Relaxed structures: Pm-3m ThRh3(100) on P42/mnm MoO2(100)

5 cells of ThRh3(100) on 6 of MoO2(100), with [011] along [01-1]; the film is strained by −0.3% and −4.6% in the plane and +2.6% along its normal. The learned potential PET-MAD placed the film on the substrate, for up to three pairs of terminations. DFT then relaxed up to 6 Å on each side of the interface, with the rest of the substrate held and the rest of the film rigid, and the same atoms of each slab alone.

The interface (30 Mo, 60 O, 45 Rh and 15 Th atoms), relaxed in r2SCAN+rVV10:
150
Lattice="2.7057 4.912 0 -13.5285 4.912 0 0 0 38.4" pbc="T T F"
O -12.181 5.083 7.051
O -9.476 5.083 7.051
O -6.77 5.083 7.051
O -4.064 5.083 7.051
O -1.359 5.083 7.051
O 1.347 5.083 7.051
Mo -0.004 0.019 8.392
Mo -10.827 4.931 8.392
Mo -8.121 4.931 8.392
Mo -5.415 4.931 8.392
Mo -2.71 4.931 8.392
Mo -0.004 4.931 8.392
O -9.471 3.776 9.264
O -6.766 3.776 9.264
O -4.06 3.776 9.264
O -1.354 3.776 9.264
O 1.351 3.776 9.264
O -9.471 8.688 9.264
O -2.705 1.397 9.635
O 0.001 1.397 9.635
O -10.822 6.309 9.635
O -8.117 6.309 9.635
O -5.411 6.309 9.635
O -2.705 6.309 9.635
Mo -4.059 2.443 10.808
Mo -1.354 2.443 10.808
Mo -12.177 7.355 10.808
Mo -9.471 7.355 10.808
Mo -6.765 7.355 10.808
Mo -4.06 7.355 10.808
O -8.118 3.531 11.811
O -5.412 3.531 11.811
O -2.707 3.531 11.811
O -0.001 3.531 11.811
O -10.824 8.443 11.811
O -8.118 8.443 11.811
O -1.353 1.068 12.133
O -12.176 5.98 12.133
O -9.47 5.98 12.133
O -6.764 5.98 12.133
O -4.058 5.98 12.133
O -1.353 5.98 12.133
Mo 0 0 13.224
Mo -10.823 4.912 13.224
Mo -8.117 4.912 13.224
Mo -5.411 4.912 13.224
Mo -2.706 4.912 13.224
Mo 0 4.912 13.224
O -4.081 3.824 14.245
O -1.329 3.818 14.244
O 1.342 3.839 14.225
O -9.487 3.83 14.265
O -6.743 3.805 14.263
O -9.44 8.718 14.264
O -0.01 1.35 14.589
O -8.08 6.221 14.613
O -2.711 6.232 14.623
O -2.717 1.425 14.695
O -10.805 6.334 14.671
O -5.409 6.314 14.7
Mo 1.183 2.533 15.624
Mo -6.662 2.447 15.7
Mo -4.209 2.502 15.656
Mo -1.234 2.481 15.686
Mo -9.323 7.322 15.662
Mo -6.875 7.399 15.676
O -2.691 3.547 16.598
O -10.78 8.405 16.594
O -8.096 3.518 16.68
O -5.442 3.665 16.708
O -0.008 3.723 16.665
O -8.126 8.535 16.723
O -12.234 6.141 17.034
O -1.328 1.125 17.223
O -9.429 6.013 17.25
O -6.78 6.136 17.232
O -1.426 6.199 17.203
O -4.064 5.998 17.261
Mo -10.73 9.733 17.892
Mo -2.602 4.828 18.024
Mo -11.057 4.945 18.026
Mo -7.958 4.848 18.126
Mo -5.564 4.861 18.183
Mo -0.221 5.028 18.232
O -1.303 3.503 18.874
O 1.392 4.008 19
O -4.034 3.792 19.094
O -9.578 4.012 19.093
O -6.846 3.463 19.172
O -9.498 8.92 19.346
Th -6.214 7.16 20.534
Th -5.172 2.446 20.687
Rh -4.129 5.159 20.72
Th -1.53 3.417 21.025
Rh -7.271 4.572 20.952
Th -9.987 5.624 21.018
Rh -0.186 5.875 21.039
Rh 1.039 1.969 21.133
Th 2.267 4.492 21.058
Rh -8.737 8.046 21.191
Rh -4.408 7.101 22.756
Rh -3.418 2.963 23.047
Rh -9.401 3.682 22.982
Rh -5.614 4.643 23.028
Rh -2.146 5.465 23.003
Rh -8.035 6.16 22.962
Rh -0.936 1.555 23.142
Rh 0.399 4.019 23.148
Rh -11.954 5.076 23.129
Rh -10.604 7.517 23.165
Th -5.262 2.56 25.091
Th -1.469 3.552 25.147
Rh -7.597 4.102 25.14
Th -10.023 5.55 25.142
Th -6.245 6.559 25.103
Rh -2.82 1.088 25.185
Rh 1.016 2.089 25.214
Th 2.361 4.552 25.183
Rh -3.882 5.003 25.188
Rh -8.694 8.022 25.188
Rh -3.312 3.079 27.243
Rh 0.476 4.061 27.243
Rh -11.971 5.044 27.243
Rh -8.183 6.026 27.243
Rh -4.395 7.008 27.243
Rh -0.88 1.609 27.256
Rh -9.538 3.574 27.256
Rh -5.75 4.556 27.256
Rh -1.962 5.539 27.256
Rh -10.621 7.503 27.256
Rh -2.772 1.116 29.32
Rh 1.015 2.098 29.32
Th -5.205 2.591 29.349
Th -1.417 3.573 29.349
Rh -7.643 4.063 29.32
Th 2.371 4.556 29.349
Rh -3.855 5.045 29.32
Th -10.076 5.538 29.349
Th -6.288 6.52 29.349
Rh -8.725 7.993 29.32
Rh -0.884 1.605 31.31
Rh -3.305 3.069 31.307
Rh -9.542 3.57 31.31
Rh 0.482 4.052 31.307
Rh -5.754 4.553 31.31
Rh -11.964 5.034 31.307
Rh -1.966 5.535 31.31
Rh -8.176 6.016 31.307
Rh -4.388 6.999 31.307
Rh -10.624 7.5 31.31

The strained slab of Pm-3m ThRh3(100) alone (45 Rh and 15 Th atoms), relaxed in r2SCAN+rVV10:
60
Lattice="2.7057 4.912 0 -13.5285 4.912 0 0 0 24" pbc="T T F"
Th -5.239 2.674 6.799
Th -1.451 3.656 6.799
Th 2.337 4.638 6.799
Th -10.109 5.621 6.799
Th -6.321 6.603 6.799
Rh -2.804 1.198 7.017
Rh 0.984 2.18 7.017
Rh -7.674 4.145 7.017
Rh -3.886 5.128 7.017
Rh -8.756 8.075 7.017
Rh -0.91 1.691 8.945
Rh -3.345 3.164 8.922
Rh -9.568 3.656 8.945
Rh 0.443 4.146 8.922
Rh -5.78 4.638 8.945
Rh -12.003 5.129 8.922
Rh -1.992 5.621 8.945
Rh -8.216 6.111 8.922
Rh -4.427 7.094 8.922
Rh -10.65 7.585 8.945
Th -5.24 2.675 11.023
Th -1.452 3.658 11.023
Th 2.336 4.64 11.023
Th -10.11 5.622 11.023
Th -6.322 6.605 11.023
Rh -2.805 1.202 11.059
Rh 0.983 2.184 11.059
Rh -7.675 4.149 11.059
Rh -3.887 5.131 11.059
Rh -8.758 8.079 11.059
Rh -0.913 1.695 13.133
Rh -3.345 3.165 13.12
Rh -9.571 3.66 13.133
Rh 0.443 4.147 13.12
Rh -5.783 4.642 13.133
Rh -12.003 5.13 13.12
Rh -1.995 5.625 13.133
Rh -8.215 6.112 13.12
Rh -4.427 7.094 13.12
Rh -10.653 7.589 13.133
Rh -2.805 1.202 15.197
Rh 0.983 2.184 15.197
Th -5.238 2.677 15.226
Th -1.45 3.659 15.226
Rh -7.676 4.149 15.197
Th 2.338 4.641 15.226
Rh -3.888 5.131 15.197
Th -10.108 5.624 15.226
Th -6.32 6.606 15.226
Rh -8.758 8.079 15.197
Rh -0.916 1.691 17.187
Rh -3.338 3.155 17.184
Rh -9.575 3.656 17.187
Rh 0.45 4.138 17.184
Rh -5.787 4.638 17.187
Rh -11.996 5.12 17.184
Rh -1.999 5.621 17.187
Rh -8.209 6.102 17.184
Rh -4.421 7.085 17.184
Rh -10.657 7.586 17.187

The interface (30 Mo, 60 O, 45 Rh and 15 Th atoms), relaxed in r2SCAN+rVV10:
150
Lattice="2.7057 4.912 0 -13.5285 4.912 0 0 0 38.4" pbc="T T F"
O -12.181 5.083 7.242
O -9.476 5.083 7.242
O -6.77 5.083 7.242
O -4.064 5.083 7.242
O -1.359 5.083 7.242
O 1.347 5.083 7.242
Mo -0.004 0.019 8.583
Mo -10.827 4.931 8.583
Mo -8.121 4.931 8.583
Mo -5.415 4.931 8.583
Mo -2.71 4.931 8.583
Mo -0.004 4.931 8.583
O -9.471 3.776 9.455
O -6.766 3.776 9.455
O -4.06 3.776 9.455
O -1.354 3.776 9.455
O 1.351 3.776 9.455
O -9.471 8.688 9.455
O -2.705 1.397 9.826
O 0.001 1.397 9.826
O -10.822 6.309 9.826
O -8.117 6.309 9.826
O -5.411 6.309 9.826
O -2.705 6.309 9.826
Mo -4.059 2.443 10.999
Mo -1.354 2.443 10.999
Mo -12.177 7.355 10.999
Mo -9.471 7.355 10.999
Mo -6.765 7.355 10.999
Mo -4.06 7.355 10.999
O -8.118 3.531 12.002
O -5.412 3.531 12.002
O -2.707 3.531 12.002
O -0.001 3.531 12.002
O -10.824 8.443 12.002
O -8.118 8.443 12.002
O -1.353 1.068 12.324
O -12.176 5.98 12.324
O -9.47 5.98 12.324
O -6.764 5.98 12.324
O -4.058 5.98 12.324
O -1.353 5.98 12.324
Mo 0 0 13.415
Mo -10.823 4.912 13.415
Mo -8.117 4.912 13.415
Mo -5.411 4.912 13.415
Mo -2.706 4.912 13.415
Mo 0 4.912 13.415
O -9.495 3.824 14.448
O -6.744 3.836 14.448
O -4.093 3.813 14.434
O -1.328 3.819 14.407
O 1.326 3.795 14.399
O -9.443 8.745 14.42
O -0.027 1.317 14.779
O -2.717 6.247 14.786
O -10.809 6.337 14.838
O -8.107 6.251 14.783
O -2.717 1.423 14.852
O -5.412 6.343 14.86
Mo 1.211 2.432 15.839
Mo -9.316 7.416 15.824
Mo -4.185 2.443 15.898
Mo -6.633 2.478 15.874
Mo -1.231 2.5 15.851
Mo -6.883 7.358 15.906
O -2.72 3.528 16.74
O -10.85 8.434 16.722
O 0.051 3.67 16.807
O -8.144 3.515 16.861
O -5.414 3.668 16.896
O -8.099 8.604 16.878
O -1.322 1.198 17.328
O -12.238 5.988 17.296
O -4.03 6.044 17.314
O -1.358 5.958 17.326
O -9.464 6.136 17.309
O -6.803 5.993 17.366
Mo 2.587 4.781 18.141
Mo -8.267 4.894 18.263
Mo -2.779 4.851 18.332
Mo -5.276 4.933 18.416
Mo 0.154 4.924 18.389
Mo -10.748 5.014 18.357
O -1.317 3.658 18.908
O -4.07 3.47 19.131
O -9.473 8.705 19.114
O 1.409 3.454 19.151
O -6.803 3.804 19.23
O -9.554 3.668 19.251
Rh -2.076 6.643 20.021
Rh -4.698 6.993 20.161
Rh -6.891 5.486 20.42
Rh -12.072 6.551 20.38
Rh -9.562 5.291 20.561
Rh 0.349 5.747 20.701
Rh -8.452 7.554 20.746
Rh -10.886 9.137 20.659
Rh -1.13 3.305 20.838
Rh -3.606 4.65 20.776
Rh -11.605 4.672 22.645
Th -6.407 8.083 22.55
Th -0.445 1.286 22.73
Th -5.492 4.089 22.696
Rh -4.051 6.528 22.716
Rh -2.923 2.78 22.803
Rh 0.816 3.779 22.759
Th -1.573 5.269 22.765
Th -10.332 7.161 22.774
Rh -7.879 5.723 22.867
Rh -4.885 2.244 24.836
Rh -1.052 3.244 24.84
Rh -7.319 3.701 24.765
Rh -3.534 4.692 24.808
Rh -9.74 5.17 24.809
Rh 0.309 5.712 24.841
Rh -5.937 6.17 24.798
Rh -12.155 6.675 24.827
Rh -8.353 7.678 24.792
Rh -10.792 9.142 24.812
Th -0.526 1.269 26.907
Rh -2.963 2.742 26.893
Rh 0.825 3.725 26.893
Th -5.396 4.216 26.907
Rh -11.621 4.707 26.893
Th -1.608 5.199 26.907
Rh -7.833 5.689 26.893
Rh -4.045 6.672 26.893
Th -10.267 7.163 26.907
Th -6.479 8.146 26.907
Rh -4.859 2.252 28.996
Rh -1.071 3.235 28.996
Rh -7.29 3.721 29.012
Rh -3.502 4.704 29.012
Rh -9.729 5.2 28.996
Rh 0.286 5.686 29.012
Rh -5.941 6.182 28.996
Rh -12.16 6.669 29.012
Rh -8.372 7.651 29.012
Rh -10.812 9.129 28.996
Rh -2.959 2.735 30.923
Rh 0.829 3.718 30.923
Rh -11.617 4.7 30.923
Rh -7.829 5.682 30.923
Rh -4.041 6.665 30.923
Th -0.525 1.266 31.137
Th -5.395 4.214 31.137
Th -1.607 5.196 31.137
Th -10.266 7.161 31.137
Th -6.478 8.143 31.137

The strained slab of Pm-3m ThRh3(100) alone (45 Rh and 15 Th atoms), relaxed in r2SCAN+rVV10:
60
Lattice="2.7057 4.912 0 -13.5285 4.912 0 0 0 24" pbc="T T F"
Rh 1.698 4.414 6.746
Rh -5.044 6.148 6.745
Rh -7.571 6.607 6.712
Rh -2.689 1.531 6.775
Rh -5.304 2.07 6.84
Rh -3.333 4.093 6.803
Rh -0.73 3.448 6.924
Rh -7.254 3.978 6.927
Rh -9.765 5.159 7.003
Rh -12.141 6.588 6.986
Th -10.12 7.427 8.603
Th -6.476 8.048 8.849
Th -0.552 1.236 8.881
Th -5.349 4.267 8.876
Th -1.58 5.243 8.862
Rh -2.928 2.784 9.099
Rh 0.847 3.653 9.113
Rh -11.494 4.873 9.052
Rh -7.915 5.627 9.1
Rh -3.999 6.721 9.1
Rh -4.828 2.272 11.044
Rh -7.283 3.733 11.041
Rh -3.477 4.732 11.033
Rh -9.721 5.229 11.05
Rh 0.318 5.688 11.027
Rh -5.946 6.193 11.023
Rh -12.104 6.699 11.03
Rh -8.388 7.674 10.981
Rh -10.742 9.129 10.995
Rh -1.041 3.242 11.051
Th -0.502 1.284 13.123
Rh -2.939 2.757 13.109
Rh 0.849 3.74 13.109
Th -5.372 4.231 13.123
Rh -11.597 4.722 13.109
Th -1.585 5.214 13.123
Rh -7.809 5.705 13.109
Rh -4.021 6.687 13.109
Th -10.243 7.179 13.123
Th -6.455 8.161 13.123
Rh -4.835 2.268 15.212
Rh -1.047 3.25 15.212
Rh -7.266 3.737 15.227
Rh -3.478 4.719 15.227
Rh -9.705 5.215 15.212
Rh 0.31 5.701 15.227
Rh -5.917 6.197 15.212
Rh -12.136 6.684 15.227
Rh -8.348 7.666 15.227
Rh -10.788 9.144 15.212
Rh -2.935 2.75 17.14
Rh 0.853 3.733 17.14
Rh -11.593 4.715 17.14
Rh -7.805 5.698 17.14
Rh -4.017 6.68 17.14
Th -0.501 1.282 17.353
Th -5.371 4.229 17.353
Th -1.584 5.211 17.353
Th -10.242 7.176 17.353
Th -6.454 8.158 17.353
